Relaxed point defects in BaPO3F (P21/c)

Each is one defect in a periodic cell, named by the atoms that it adds and removes. Nearby atoms may have rearranged, and its site needn't be the most stable one. Unless it was free, the lattice is the bulk crystal's, which may come from another functional.

One Ba vacancy (Ba15F16O48P16, net moment 2 μB), relaxed in r2SCAN:
95
Lattice="6.9909 0 8.8788 2.3157 8.7156 -8.8808 0 17.4311 0" pbc="T T T"
Ba 2.108 18.983 -7.198
O 2.992 16.818 -5.684
O 3.11 7.981 -5.629
F 4.681 11.519 -5.414
F 4.738 20.195 -5.36
O 2.419 20.978 -5.214
O 2.406 12.44 -4.994
O 4.447 13.929 -4.88
O 4.331 22.624 -4.929
P 3.841 12.583 -4.571
P 3.781 21.263 -4.611
P 3.144 16.804 -4.178
P 3.17 8.085 -4.133
F 2.592 9.529 -3.76
O 4.577 16.82 -3.704
F 2.573 18.24 -3.726
O 4.588 8.109 -3.595
O 2.265 15.793 -3.487
O 2.271 7.104 -3.416
O 3.879 20.874 -3.153
O 4.055 12.155 -3.131
Ba 0.951 11.527 -2.78
Ba 0.971 20.261 -2.755
Ba 5.988 10.255 -2.628
Ba 5.977 18.981 -2.585
Ba 4.537 14.64 -1.902
Ba 4.442 5.852 -1.842
O 6.47 7.829 -1.29
O 6.495 16.574 -1.261
O 1.813 4.907 -1.193
O 1.904 13.645 -1.243
O 8.128 11.501 -1.09
F 3.607 10.2 -0.99
F 3.684 18.977 -1.01
O 8.206 20.167 -0.967
O 5.819 12.429 -0.782
F 7.764 13.926 -0.84
O 1.358 18.274 -0.827
F 7.841 22.613 -0.803
O 1.26 9.539 -0.746
O 5.869 21.154 -0.742
O 3.163 16.566 -0.587
O 3.095 7.813 -0.453
P 7.269 12.475 -0.338
P 7.312 21.177 -0.296
P 2.627 9.217 -0.172
P 2.705 17.962 -0.231
P 6.628 8.155 0.183
P 6.682 16.946 0.192
P 1.946 4.879 0.323
P 2.032 13.681 0.266
O 6.061 9.495 0.543
O 6.212 18.325 0.556
O 8 7.809 0.688
F 1.488 12.243 0.736
O 8.058 16.6 0.731
F 1.414 3.461 0.753
O 3.393 4.923 0.776
O 3.459 13.711 0.759
F 5.677 7.069 0.905
O 1.119 14.685 0.921
O 1.065 5.9 1.004
F 5.713 15.912 0.974
O 7.395 12.548 1.154
O 2.95 18.288 1.215
O 7.482 21.236 1.208
O 2.787 9.642 1.27
Ba 4.849 11.522 1.921
Ba 4.825 20.271 1.89
Ba 3.319 7.164 2.527
Ba 3.319 15.877 2.601
Ba 8.379 5.942 2.734
Ba 8.294 14.563 2.737
O 5.409 5.323 3.15
O 5.377 13.964 3.185
O 7.057 19.069 3.496
F 6.84 8.061 3.573
O 6.886 10.559 3.608
O 4.709 9.277 3.703
F 6.719 16.621 3.659
O 4.73 18.062 3.698
P 6.149 9.38 4.165
P 6.171 18.047 4.156
P 5.546 4.915 4.598
P 5.465 13.636 4.661
O 5.011 3.542 4.904
O 4.859 12.319 5.044
O 6.919 5.197 5.176
O 6.838 13.907 5.245
F 4.606 5.963 5.389
F 4.544 14.771 5.354
O 6.304 9.233 5.669
O 6.322 17.991 5.663
Ba 7.206 7.159 7.23
Ba 7.228 15.903 7.224
